Relaxed surfaces of Li2Ni2O3 (R-3m)

Miller indices refer to the conventional cell with roughly a = 3.0 Å, c = 22.3 Å. A slab's termination, or an adsorbate's site, needn't be the most stable one. Unless it was free, the lattice is the bulk crystal's, which may come from another functional.

A (01-15) slab (10 Li, 10 Ni and 15 O atoms), relaxed in r2SCAN:
35
Lattice="3.0414 0 0 1.5207 8.5912 0 0 0 24.6085" pbc="T T F"
Li 3.041 2.499 6.912
O 1.521 1.518 7.433
Ni 3.041 0.074 7.709
O 3.041 7.229 7.869
O 3.041 4.376 8.022
Ni 1.521 5.79 7.999
Li 1.521 3.353 8.442
Li 1.521 1.241 9.286
O 3.041 0.242 9.753
Ni 3.041 7.353 9.91
O 1.521 5.885 10.066
Ni 3.041 4.44 10.175
O 1.521 2.994 10.319
Li 3.041 2.007 10.772
Li 1.521 8.455 11.572
O 3.041 7.464 12.012
Ni 1.521 5.998 12.163
O 3.041 4.554 12.304
Ni 1.521 3.109 12.445
O 3.041 1.643 12.597
Li 1.521 0.652 13.037
Li 3.041 7.1 13.837
O 1.521 6.113 14.29
Ni 3.041 4.668 14.434
O 1.521 3.222 14.543
Ni 3.041 1.755 14.699
O 1.521 0.274 14.855
Li 1.521 7.866 15.323
Li 1.521 5.754 16.166
Ni 1.521 3.318 16.609
O 3.041 4.732 16.586
O 3.041 1.879 16.74
Ni 1.521 0.441 16.9
O 1.521 7.589 17.176
Li 3.041 6.608 17.697

A (0001) slab (4 Li, 4 Ni and 6 O atoms), relaxed in r2SCAN:
14
Lattice="3.0414 0 0 -1.5207 2.6339 0 0 0 27.3869" pbc="T T F"
Li 0 0 7.036
O 1.521 0.878 7.652
Ni 0 1.756 8.829
O 0 0 10
Ni 1.521 0.878 11.167
O 0 1.756 12.347
Li 0 0 12.972
Li 0 1.756 14.415
O 0 0 15.04
Ni 1.521 0.878 16.22
O 0 1.756 17.387
Ni 0 0 18.558
O 1.521 0.878 19.735
Li 0 1.756 20.351
